Relaxed structures from a DFT study of these cases:
- the reaction Pd* + CO(g) → Pd(CO)* at a top Pd atom (originally bonded to 4 Cl) on α-PdCl2(110)
- the reaction Pd(CO)* + 2 Cl* → Pd vacancy + PdCl2(CO)(g) at a top Pd atom (originally bonded to 4 Cl) on α-PdCl2(110)
- the reaction Pd* + 2 Cl* → Pd vacancy + PdCl2(g) at a top Pd atom (originally bonded to 4 Cl) on α-PdCl2(110)
- the reaction Pd* + 2 Cl* + CO(g) → Pd vacancy + PdCl2(CO)(g) at a top Pd atom (originally bonded to 4 Cl) on α-PdCl2(110)
- the vacancy left by removing a top Pd atom (originally bonded to 4 Cl) and 2 Cl on α-PdCl2(110)
- the etch reaction PdCl2(s) + CO(g) → PdCl2(CO)(g) of bulk PdCl2 (Pnnm)
- a top Pd atom (originally bonded to 4 Cl) carrying 1 CO on α-PdCl2(110)

They can include metastable forms and reference structures, such as a clean host or a free molecule. Learned potentials proposed many of the starting structures, and made any amorphous part.

A slab (48 Cl and 24 Pd atoms), relaxed in r2SCAN+rVV10 with the first 20 atoms held:
72
Lattice="13.2985 0 0 6.4494 11.6299 0 0 0 30" pbc="T T F"
Cl 9.604 1.729 6
Cl 7.892 4.637 6
Cl 6.179 7.544 6
Cl 17.766 10.452 6
Cl 6.134 1.641 6.928
Cl 4.422 4.548 6.93
Cl 16.008 7.456 6.928
Cl 14.296 10.364 6.93
Pd 11.44 0.853 7.105
Pd 3.921 2.296 7.088
Pd 9.727 3.76 7.105
Pd 15.507 5.203 7.088
Pd 8.015 6.668 7.105
Pd 13.795 8.111 7.088
Pd 6.303 9.575 7.104
Pd 12.083 11.018 7.088
Cl 3.413 0.039 7.16
Cl 1.701 2.946 7.162
Cl 13.287 5.854 7.16
Cl 11.575 8.761 7.162
Cl 11.599 2.904 8.156
Cl 9.887 5.812 8.155
Cl 8.175 8.719 8.156
Cl 6.463 11.627 8.155
Cl 8.542 1.102 9.513
Cl 6.832 4.011 9.512
Cl 5.117 6.917 9.513
Cl 16.705 9.825 9.511
Cl 5.119 1.045 10.444
Cl 3.407 3.953 10.448
Cl 14.993 6.86 10.444
Cl 13.281 9.768 10.447
Pd 10.411 0.245 10.577
Pd 2.903 1.698 10.578
Pd 8.699 3.152 10.577
Pd 14.489 4.606 10.578
Pd 6.987 6.06 10.577
Pd 12.777 7.513 10.576
Pd 5.275 8.968 10.577
Pd 11.064 10.42 10.578
Cl 13.985 2.351 10.71
Cl 12.273 5.258 10.704
Cl 10.561 8.166 10.708
Cl 8.848 11.073 10.706
Cl 10.563 2.292 11.648
Cl 8.852 5.201 11.646
Cl 7.138 8.107 11.648
Cl 18.726 11.016 11.646
Cl 7.505 0.493 12.99
Cl 5.795 3.401 12.987
Cl 4.081 6.308 12.989
Cl 15.669 9.216 12.987
Cl 4.108 0.45 13.998
Pd 7.659 2.541 14.048
Cl 2.397 3.357 14.002
Pd 5.947 5.448 14.048
Cl 13.982 6.265 13.996
Pd 17.533 8.356 14.048
Cl 12.27 9.173 14.001
Pd 15.821 11.264 14.047
Pd 1.889 1.101 14.068
Pd 13.475 4.008 14.068
Pd 11.763 6.916 14.066
Pd 10.05 9.823 14.069
Cl 12.974 1.756 14.226
Cl 11.262 4.663 14.223
Cl 9.55 7.57 14.227
Cl 7.837 10.478 14.221
Cl 9.483 1.657 15.166
Cl 7.772 4.566 15.163
Cl 6.058 7.472 15.165
Cl 17.648 10.382 15.161

A slab (1 C, 48 Cl, 1 O and 24 Pd atoms), relaxed in r2SCAN+rVV10 with the first 20 atoms held:
74
Lattice="13.2985 0 0 6.4494 11.6299 0 0 0 30" pbc="T T F"
Cl 9.604 1.729 6
Cl 7.892 4.637 6
Cl 6.179 7.544 6
Cl 17.766 10.452 6
Cl 6.134 1.641 6.928
Cl 4.422 4.548 6.93
Cl 16.008 7.456 6.928
Cl 14.296 10.364 6.93
Pd 11.44 0.853 7.105
Pd 3.921 2.296 7.088
Pd 9.727 3.76 7.105
Pd 15.507 5.203 7.088
Pd 8.015 6.668 7.105
Pd 13.795 8.111 7.088
Pd 6.303 9.575 7.104
Pd 12.083 11.018 7.088
Cl 3.413 0.039 7.16
Cl 1.701 2.946 7.162
Cl 13.287 5.854 7.16
Cl 11.575 8.761 7.162
Cl 0.026 0.006 8.139
Cl 11.591 2.898 8.168
Cl 9.88 5.809 8.164
Cl 8.162 8.711 8.174
Cl 16.759 9.855 9.446
Cl 8.521 1.091 9.534
Cl 6.832 4.013 9.509
Cl 5.092 6.897 9.559
Cl 14.977 6.864 10.348
Cl 5.105 1.038 10.442
Cl 13.266 9.761 10.431
Cl 3.401 3.953 10.51
Pd 10.416 0.251 10.565
Pd 2.894 1.698 10.603
Pd 8.675 3.14 10.601
Pd 14.483 4.614 10.574
Pd 6.962 6.04 10.619
Pd 12.762 7.506 10.554
Pd 5.276 8.966 10.58
Pd 11.051 10.413 10.575
Cl 12.26 5.248 10.683
Cl 10.544 8.158 10.731
Cl 8.837 11.071 10.713
Cl 13.987 2.366 10.776
Cl 18.764 11.042 11.587
Cl 10.518 2.275 11.697
Cl 8.837 5.181 11.683
Cl 7.083 8.067 11.723
Cl 15.754 9.324 12.834
Cl 7.422 0.48 13.029
Cl 5.74 3.406 12.978
Cl 3.943 6.276 13.076
Cl 13.914 6.588 13.681
Cl 12.129 9.137 13.908
Pd 15.784 11.289 14.035
Cl 4.012 0.332 14.052
Cl 12.916 1.754 14.107
Pd 7.563 2.524 14.093
Pd 5.826 5.422 14.109
Pd 17.462 8.361 14.056
Pd 9.92 9.715 14.109
Pd 1.812 0.988 14.181
Pd 11.731 6.885 14.185
Cl 7.698 10.376 14.174
Cl 9.471 7.464 14.428
Cl 2.474 3.169 14.543
Cl 11.4 4.688 14.885
Pd 13.574 3.818 15
Cl 17.647 10.421 15.096
Cl 7.674 4.551 15.201
Cl 9.337 1.619 15.273
Cl 5.857 7.399 15.311
C 14.179 5.28 15.998
O 14.567 6.022 16.761

A slab (1 C, 48 Cl, 1 O and 24 Pd atoms), relaxed in r2SCAN+rVV10 with the first 20 atoms held:
74
Lattice="13.2985 0 0 6.4494 11.6299 0 0 0 30" pbc="T T F"
Cl 9.604 1.729 6
Cl 7.892 4.637 6
Cl 6.179 7.544 6
Cl 17.766 10.452 6
Cl 6.134 1.641 6.928
Cl 4.422 4.548 6.93
Cl 16.008 7.456 6.928
Cl 14.296 10.364 6.93
Pd 11.44 0.853 7.105
Pd 3.921 2.296 7.088
Pd 9.727 3.76 7.105
Pd 15.507 5.203 7.088
Pd 8.015 6.668 7.105
Pd 13.795 8.111 7.088
Pd 6.303 9.575 7.104
Pd 12.083 11.018 7.088
Cl 3.413 0.039 7.16
Cl 1.701 2.946 7.162
Cl 13.287 5.854 7.16
Cl 11.575 8.761 7.162
Cl 0.031 0.006 8.135
Cl 11.589 2.899 8.171
Cl 9.885 5.81 8.158
Cl 8.158 8.711 8.178
Cl 16.768 9.862 9.43
Cl 8.513 1.083 9.541
Cl 6.839 4.025 9.488
Cl 5.079 6.89 9.571
Cl 3.398 3.944 10.445
Cl 14.98 6.866 10.405
Cl 13.26 9.755 10.378
Cl 5.105 1.035 10.503
Pd 10.416 0.251 10.562
Pd 2.891 1.692 10.605
Pd 8.672 3.14 10.591
Pd 14.484 4.611 10.57
Pd 6.96 6.043 10.616
Pd 12.76 7.504 10.556
Pd 5.272 8.965 10.578
Pd 11.049 10.409 10.581
Cl 13.98 2.361 10.71
Cl 10.537 8.152 10.672
Cl 12.268 5.248 10.761
Cl 8.841 11.067 10.793
Cl 18.774 11.043 11.574
Cl 10.5 2.269 11.704
Cl 8.847 5.186 11.659
Cl 7.063 8.064 11.742
Cl 15.783 9.344 12.804
Cl 5.77 3.426 12.944
Cl 7.406 0.468 13.047
Cl 3.929 6.264 13.093
Cl 13.944 6.692 13.799
Cl 12.079 9.146 13.803
Cl 12.891 1.74 14.017
Pd 15.777 11.287 14.042
Pd 7.561 2.522 14.094
Pd 5.824 5.422 14.113
Pd 17.452 8.356 14.064
Pd 9.885 9.697 14.148
Cl 3.983 0.31 14.216
Pd 1.778 0.959 14.171
Cl 2.46 3.156 14.244
Pd 11.737 6.904 14.194
Cl 9.453 7.426 14.327
Cl 7.67 10.352 14.372
Pd 13.611 3.793 14.9
Cl 11.454 4.718 14.949
Cl 17.644 10.419 15.094
Cl 7.69 4.558 15.182
Cl 9.303 1.599 15.306
Cl 5.813 7.377 15.35
C 14.33 5.209 15.893
O 14.816 5.854 16.689

A slab (46 Cl and 23 Pd atoms), relaxed in r2SCAN+rVV10 with the first 20 atoms held:
69
Lattice="13.2985 0 0 6.4494 11.6299 0 0 0 30" pbc="T T F"
Cl 9.604 1.729 6
Cl 7.892 4.637 6
Cl 6.179 7.544 6
Cl 17.766 10.452 6
Cl 6.134 1.641 6.928
Cl 4.422 4.548 6.93
Cl 16.008 7.456 6.928
Cl 14.296 10.364 6.93
Pd 11.44 0.853 7.105
Pd 3.921 2.296 7.088
Pd 9.727 3.76 7.105
Pd 15.507 5.203 7.088
Pd 8.015 6.668 7.105
Pd 13.795 8.111 7.088
Pd 6.303 9.575 7.104
Pd 12.083 11.018 7.088
Cl 3.413 0.039 7.16
Cl 1.701 2.946 7.162
Cl 13.287 5.854 7.16
Cl 11.575 8.761 7.162
Cl 0.038 0.018 8.116
Cl 9.918 5.823 8.117
Cl 11.581 2.893 8.194
Cl 8.172 8.717 8.155
Cl 6.83 4.007 9.424
Cl 16.702 9.826 9.424
Cl 8.395 1.016 9.629
Cl 5 6.848 9.583
Cl 5.01 1.085 10.291
Cl 13.264 9.652 10.292
Pd 6.953 6.041 10.529
Pd 5.243 8.948 10.528
Pd 11.068 10.422 10.462
Pd 10.357 0.214 10.559
Pd 8.646 3.12 10.558
Cl 10.555 8.184 10.613
Cl 8.862 11.059 10.613
Cl 3.252 3.939 10.909
Cl 14.907 6.732 10.909
Pd 2.87 1.669 10.955
Pd 12.736 7.497 10.956
Cl 8.914 5.232 11.459
Cl 18.783 11.055 11.459
Cl 7.09 8.078 11.613
Cl 10.463 2.234 11.702
Pd 14.49 4.606 11.684
Cl 14.154 2.214 12.129
Cl 12.236 5.471 12.128
Cl 6.022 3.499 12.903
Cl 15.864 9.368 12.902
Cl 4.116 6.328 13.204
Cl 7.357 0.406 13.344
Cl 9.764 7.637 13.8
Cl 8.001 10.632 13.8
Pd 2.247 1.275 13.87
Pd 12.09 7.142 13.869
Pd 6.109 5.522 14.043
Pd 17.677 8.463 14.04
Pd 7.73 2.559 14.132
Pd 15.867 11.314 14.136
Cl 2.865 3.366 14.397
Cl 14.217 6.669 14.397
Pd 10.081 9.84 14.462
Cl 8.08 4.695 14.947
Cl 17.908 10.587 14.947
Cl 3.914 0.388 15.205
Cl 6.173 7.54 15.192
Cl 12.121 9.029 15.206
Cl 9.408 1.614 15.412

A slab (46 Cl and 23 Pd atoms), relaxed in r2SCAN+rVV10 with the first 20 atoms held:
69
Lattice="13.2985 0 0 6.4494 11.6299 0 0 0 30" pbc="T T F"
Cl 9.604 1.729 6
Cl 7.892 4.637 6
Cl 6.179 7.544 6
Cl 17.766 10.452 6
Cl 6.134 1.641 6.928
Cl 4.422 4.548 6.93
Cl 16.008 7.456 6.928
Cl 14.296 10.364 6.93
Pd 11.44 0.853 7.105
Pd 3.921 2.296 7.088
Pd 9.727 3.76 7.105
Pd 15.507 5.203 7.088
Pd 8.015 6.668 7.105
Pd 13.795 8.111 7.088
Pd 6.303 9.575 7.104
Pd 12.083 11.018 7.088
Cl 3.413 0.039 7.16
Cl 1.701 2.946 7.162
Cl 13.287 5.854 7.16
Cl 11.575 8.761 7.162
Cl 11.595 2.903 8.171
Cl 9.859 5.793 8.204
Cl 8.165 8.718 8.172
Cl 6.464 11.628 8.166
Cl 8.557 1.043 9.461
Cl 6.726 3.921 9.534
Cl 5.083 6.916 9.468
Cl 16.713 9.8 9.496
Cl 3.23 3.952 10.216
Cl 13.245 9.609 10.179
Cl 5.193 1.044 10.271
Pd 10.394 0.199 10.588
Pd 8.594 3.056 10.603
Pd 6.867 5.974 10.605
Cl 14.846 6.733 10.618
Pd 5.258 8.932 10.585
Pd 12.657 7.438 10.795
Pd 11.179 10.461 10.784
Cl 10.498 8.263 10.875
Pd 3.129 1.804 10.996
Cl 11.869 5.405 11.569
Cl 10.503 2.25 11.658
Cl 7.085 8.02 11.666
Cl 18.719 10.985 11.672
Cl 9.195 11.261 11.741
Cl 8.592 5.021 11.794
Pd 15.121 4.807 11.865
Cl 1.439 2.483 12.498
Cl 7.668 0.14 12.961
Cl 4.285 5.974 12.983
Cl 15.839 8.889 13.005
Cl 5.788 2.953 13.157
Pd 12.055 6.557 13.6
Pd 2.902 1.055 13.777
Cl 14.191 5.733 13.761
Cl 9.812 7.015 14.036
Pd 17.68 8.002 14.104
Pd 15.961 10.917 14.084
Pd 7.701 2.122 14.164
Pd 5.988 5.01 14.213
Cl 8.128 9.826 14.365
Pd 10.299 9.208 14.58
Cl 10.911 11.396 14.899
Cl 12.42 8.296 15.094
Cl 9.606 1.314 15.19
Cl 17.776 10.028 15.213
Cl 6.159 7.062 15.252
Cl 7.707 4.056 15.424
Cl 2.928 2.527 15.455

A slab (46 Cl and 23 Pd atoms), relaxed in r2SCAN+rVV10 with the first 20 atoms held:
69
Lattice="13.2985 0 0 6.4494 11.6299 0 0 0 30" pbc="T T F"
Cl 9.604 1.729 6
Cl 7.892 4.637 6
Cl 6.179 7.544 6
Cl 17.766 10.452 6
Cl 6.134 1.641 6.928
Cl 4.422 4.548 6.93
Cl 16.008 7.456 6.928
Cl 14.296 10.364 6.93
Pd 11.44 0.853 7.105
Pd 3.921 2.296 7.088
Pd 9.727 3.76 7.105
Pd 15.507 5.203 7.088
Pd 8.015 6.668 7.105
Pd 13.795 8.111 7.088
Pd 6.303 9.575 7.104
Pd 12.083 11.018 7.088
Cl 3.413 0.039 7.16
Cl 1.701 2.946 7.162
Cl 13.287 5.854 7.16
Cl 11.575 8.761 7.162
Cl 8.182 8.729 8.144
Cl 11.596 2.904 8.17
Cl 9.847 5.784 8.217
Cl 19.739 11.617 8.193
Cl 8.591 1.076 9.434
Cl 5.174 6.904 9.38
Cl 16.646 9.758 9.54
Cl 6.725 3.907 9.588
Cl 5.096 1.045 10.182
Cl 13.223 9.667 10.239
Cl 3.373 4.01 10.458
Pd 11.053 10.447 10.548
Pd 10.365 0.169 10.614
Pd 8.597 3.045 10.648
Pd 6.896 5.971 10.613
Cl 14.84 6.792 10.609
Pd 5.239 8.901 10.558
Pd 12.633 7.465 10.727
Cl 10.454 8.231 10.685
Pd 3.113 1.806 11.082
Cl 8.92 11.184 11.065
Cl 11.829 5.452 11.568
Cl 7.134 8.061 11.593
Cl 10.518 2.232 11.666
Cl 18.605 10.869 11.754
Pd 15.134 4.927 11.948
Cl 8.538 4.982 11.904
Cl 1.509 2.608 12.582
Cl 7.57 0.397 12.941
Cl 4.295 6.291 12.894
Cl 15.596 9.035 13.154
Cl 5.566 3.162 13.261
Pd 11.973 6.797 13.486
Cl 14.093 5.931 13.755
Pd 1.694 0.708 14.031
Cl 9.723 7.27 13.982
Cl 4.038 0.198 14.239
Pd 7.505 2.322 14.232
Pd 5.863 5.251 14.232
Pd 17.484 8.196 14.201
Pd 15.735 11.085 14.196
Pd 10.116 9.525 14.317
Cl 12.799 1.091 14.358
Cl 7.896 10.119 14.572
Cl 12.315 8.798 14.652
Cl 9.423 1.519 15.233
Cl 6.082 7.328 15.232
Cl 7.426 4.207 15.574
Cl 17.308 10.053 15.555

A slab (46 Cl and 23 Pd atoms), relaxed in r2SCAN+rVV10 with the first 20 atoms held:
69
Lattice="13.2985 0 0 6.4494 11.6299 0 0 0 30" pbc="T T F"
Cl 9.604 1.729 6
Cl 7.892 4.637 6
Cl 6.179 7.544 6
Cl 17.766 10.452 6
Cl 6.134 1.641 6.928
Cl 4.422 4.548 6.93
Cl 16.008 7.456 6.928
Cl 14.296 10.364 6.93
Pd 11.44 0.853 7.105
Pd 3.921 2.296 7.088
Pd 9.727 3.76 7.105
Pd 15.507 5.203 7.088
Pd 8.015 6.668 7.105
Pd 13.795 8.111 7.088
Pd 6.303 9.575 7.104
Pd 12.083 11.018 7.088
Cl 3.413 0.039 7.16
Cl 1.701 2.946 7.162
Cl 13.287 5.854 7.16
Cl 11.575 8.761 7.162
Cl 8.184 8.725 8.14
Cl 11.597 2.903 8.175
Cl 9.863 5.789 8.195
Cl 19.729 11.617 8.196
Cl 5.169 6.948 9.45
Cl 8.587 1.129 9.509
Cl 6.762 3.973 9.625
Cl 16.637 9.783 9.626
Cl 5.069 1.029 10.18
Cl 13.243 9.731 10.179
Pd 11.038 10.404 10.423
Pd 6.953 6.048 10.631
Cl 10.558 8.14 10.621
Pd 5.246 8.944 10.632
Cl 8.825 11.083 10.622
Pd 10.366 0.215 10.679
Pd 8.65 3.128 10.68
Cl 3.402 3.968 10.701
Cl 15.004 6.847 10.7
Pd 2.95 1.705 10.794
Pd 12.806 7.55 10.793
Pd 14.613 4.678 11.389
Cl 7.169 8.126 11.643
Cl 10.537 2.278 11.714
Cl 8.691 5.139 11.837
Cl 18.592 10.905 11.839
Cl 14.282 2.351 11.881
Cl 12.417 5.518 11.882
Cl 4.163 6.354 12.928
Cl 7.509 0.492 12.972
Cl 5.568 3.274 13.242
Cl 15.448 9.076 13.244
Cl 3.801 0.318 13.6
Cl 12.002 8.969 13.595
Pd 1.463 0.84 13.748
Pd 11.328 6.671 13.747
Pd 7.481 2.437 14.24
Pd 5.81 5.363 14.213
Pd 17.392 8.273 14.215
Pd 15.646 11.155 14.241
Pd 9.93 9.753 14.296
Cl 12.662 1.352 14.35
Cl 10.76 4.586 14.352
Cl 9.67 7.58 15.062
Cl 7.905 10.581 15.065
Cl 6.026 7.452 15.195
Cl 9.369 1.588 15.265
Cl 7.386 4.342 15.553
Cl 17.264 10.147 15.556

A slab (46 Cl and 23 Pd atoms), relaxed in r2SCAN+rVV10 with the first 20 atoms held:
69
Lattice="13.2985 0 0 6.4494 11.6299 0 0 0 30" pbc="T T F"
Cl 9.604 1.729 6
Cl 7.892 4.637 6
Cl 6.179 7.544 6
Cl 17.766 10.452 6
Cl 6.134 1.641 6.928
Cl 4.422 4.548 6.93
Cl 16.008 7.456 6.928
Cl 14.296 10.364 6.93
Pd 11.44 0.853 7.105
Pd 3.921 2.296 7.088
Pd 9.727 3.76 7.105
Pd 15.507 5.203 7.088
Pd 8.015 6.668 7.105
Pd 13.795 8.111 7.088
Pd 6.303 9.575 7.104
Pd 12.083 11.018 7.088
Cl 3.413 0.039 7.16
Cl 1.701 2.946 7.162
Cl 13.287 5.854 7.16
Cl 11.575 8.761 7.162
Cl 11.63 2.923 8.123
Cl 8.19 8.732 8.131
Cl 0.015 0.002 8.157
Cl 9.886 5.807 8.167
Cl 8.545 1.071 9.372
Cl 5.103 6.869 9.424
Cl 6.744 3.929 9.507
Cl 16.635 9.745 9.495
Cl 13.276 9.768 10.305
Cl 5.176 1.113 10.378
Pd 10.375 0.196 10.49
Pd 8.666 3.094 10.492
Cl 3.382 4.053 10.52
Pd 6.944 5.997 10.522
Pd 5.236 8.901 10.518
Pd 2.985 1.799 10.571
Cl 14.958 6.859 10.55
Pd 11.105 10.497 10.627
Pd 12.764 7.555 10.716
Cl 10.557 8.248 10.655
Cl 8.85 11.172 10.733
Pd 14.51 4.672 11.076
Cl 14.081 2.341 11.168
Cl 10.61 2.291 11.466
Cl 12.226 5.38 11.513
Cl 7.148 8.065 11.525
Cl 8.775 5.1 11.62
Cl 18.666 10.953 11.588
Pd 1.402 0.506 12.716
Cl 7.778 0.48 12.865
Cl 4.252 6.242 12.987
Cl 15.783 9.162 13.077
Cl 5.786 3.231 13.198
Pd 12.16 6.797 13.526
Cl 9.85 7.255 13.831
Cl 4.493 0.097 13.95
Cl 14.306 6.221 13.872
Cl 8.116 10.195 13.917
Pd 7.808 2.468 14.05
Pd 10.312 9.557 14.03
Pd 16.063 11.26 13.984
Pd 6.068 5.344 14.101
Pd 17.697 8.296 14.053
Cl 13.661 1.519 14.406
Cl 12.417 8.795 14.643
Cl 9.819 1.737 14.927
Cl 6.293 7.433 15.07
Cl 17.844 10.328 15.141
Cl 7.836 4.426 15.274

A molecule (1 C, 2 Cl, 1 O and 1 Pd atoms), relaxed in r2SCAN+rVV10:
5
pbc="F F F"
Pd 0.312 0.253 -0.753
Cl -0.409 -1.538 -1.894
Cl 1.196 2.175 -0.015
C -0.343 -0.277 0.832
O -0.756 -0.613 1.83

A molecule (2 Cl and 1 Pd atoms), relaxed in r2SCAN+rVV10:
3
pbc="F F F"
Pd 0.878 0.034 -0.304
Cl -0.189 1.366 1.029
Cl -0.689 -1.4 -0.724

A slab (46 Cl and 23 Pd atoms), relaxed in r2SCAN+rVV10 with the first 20 atoms held:
69
Lattice="13.2985 0 0 6.4494 11.6299 0 0 0 30" pbc="T T F"
Cl 9.604 1.729 6
Cl 7.892 4.637 6
Cl 6.179 7.544 6
Cl 17.766 10.452 6
Cl 6.134 1.641 6.928
Cl 4.422 4.548 6.93
Cl 16.008 7.456 6.928
Cl 14.296 10.364 6.93
Pd 11.44 0.853 7.105
Pd 3.921 2.296 7.088
Pd 9.727 3.76 7.105
Pd 15.507 5.203 7.088
Pd 8.015 6.668 7.105
Pd 13.795 8.111 7.088
Pd 6.303 9.575 7.104
Pd 12.083 11.018 7.088
Cl 3.413 0.039 7.16
Cl 1.701 2.946 7.162
Cl 13.287 5.854 7.16
Cl 11.575 8.761 7.162
Cl 0.029 0.013 8.129
Cl 9.908 5.818 8.13
Cl 8.187 8.726 8.132
Cl 11.599 2.904 8.165
Cl 6.768 3.968 9.497
Cl 4.993 6.843 9.54
Cl 16.638 9.791 9.494
Cl 8.442 1.043 9.578
Cl 5.058 1.117 10.341
Cl 13.314 9.678 10.341
Pd 10.376 0.22 10.535
Pd 8.66 3.133 10.536
Pd 6.941 6.042 10.498
Pd 5.237 8.937 10.496
Pd 11.11 10.447 10.465
Cl 10.583 8.212 10.585
Cl 8.9 11.069 10.584
Pd 2.89 1.665 11.03
Pd 12.743 7.516 11.029
Cl 3.275 3.937 11.074
Cl 14.916 6.749 11.071
Cl 8.87 5.239 11.471
Cl 7.159 8.119 11.5
Cl 18.77 11.013 11.468
Cl 10.559 2.289 11.583
Cl 14.216 1.936 12.222
Cl 12.023 5.661 12.222
Pd 15.352 5.113 12.682
Cl 6.14 3.602 13.229
Cl 16.015 9.421 13.223
Cl 4.477 6.54 13.286
Cl 7.674 0.592 13.435
Pd 2.382 1.356 13.925
Pd 12.225 7.224 13.924
Cl 9.985 7.835 13.905
Cl 8.28 10.732 13.904
Pd 8.034 2.744 14.229
Pd 6.44 5.714 14.161
Pd 18.006 8.66 14.157
Pd 16.182 11.492 14.226
Cl 2.724 3.601 14.347
Cl 14.355 6.437 14.345
Pd 10.364 10.008 14.56
Cl 8.387 4.864 15.083
Cl 6.641 7.816 15.134
Cl 18.21 10.774 15.076
Cl 4.15 0.598 15.27
Cl 9.897 1.9 15.298
Cl 12.419 9.137 15.27

A slab (46 Cl and 23 Pd atoms), relaxed in r2SCAN+rVV10 with the first 20 atoms held:
69
Lattice="13.2985 0 0 6.4494 11.6299 0 0 0 30" pbc="T T F"
Cl 9.604 1.729 6
Cl 7.892 4.637 6
Cl 6.179 7.544 6
Cl 17.766 10.452 6
Cl 6.134 1.641 6.928
Cl 4.422 4.548 6.93
Cl 16.008 7.456 6.928
Cl 14.296 10.364 6.93
Pd 11.44 0.853 7.105
Pd 3.921 2.296 7.088
Pd 9.727 3.76 7.105
Pd 15.507 5.203 7.088
Pd 8.015 6.668 7.105
Pd 13.795 8.111 7.088
Pd 6.303 9.575 7.104
Pd 12.083 11.018 7.088
Cl 3.413 0.039 7.16
Cl 1.701 2.946 7.162
Cl 13.287 5.854 7.16
Cl 11.575 8.761 7.162
Cl 8.211 8.74 8.099
Cl 0.014 0.005 8.152
Cl 11.578 2.892 8.193
Cl 9.894 5.809 8.153
Cl 5.074 6.893 9.429
Cl 6.757 3.973 9.498
Cl 16.636 9.781 9.497
Cl 8.427 1.036 9.575
Cl 5.049 1.125 10.321
Cl 13.317 9.665 10.32
Pd 6.963 6.058 10.474
Pd 5.26 8.95 10.473
Pd 11.116 10.449 10.46
Pd 10.33 0.192 10.58
Pd 8.612 3.108 10.581
Cl 10.587 8.217 10.595
Cl 8.908 11.07 10.596
Pd 2.885 1.668 11.031
Pd 12.742 7.51 11.03
Cl 3.245 3.943 11.084
Cl 14.906 6.721 11.084
Cl 7.221 8.157 11.42
Cl 8.803 5.197 11.562
Cl 18.7 10.978 11.56
Cl 10.44 2.221 11.706
Cl 14.198 1.918 12.194
Cl 11.999 5.653 12.194
Pd 15.321 5.094 12.703
Cl 6.095 3.524 13.095
Cl 4.707 6.666 13.058
Cl 15.936 9.407 13.095
Cl 7.236 0.323 13.178
Pd 2.293 1.303 13.938
Pd 12.137 7.17 13.938
Cl 9.883 7.757 13.892
Cl 8.162 10.676 13.894
Cl 2.675 3.553 14.358
Cl 14.29 6.412 14.359
Pd 5.568 5.192 14.626
Pd 17.135 8.134 14.626
Pd 10.22 9.922 14.612
Pd 6.857 2.04 14.692
Pd 15.005 10.79 14.692
Cl 3.967 0.501 15.379
Cl 12.247 9.021 15.379
Cl 5.052 6.869 16.143
Cl 6.476 3.759 16.202
Cl 16.325 9.625 16.201
Cl 7.635 0.559 16.295
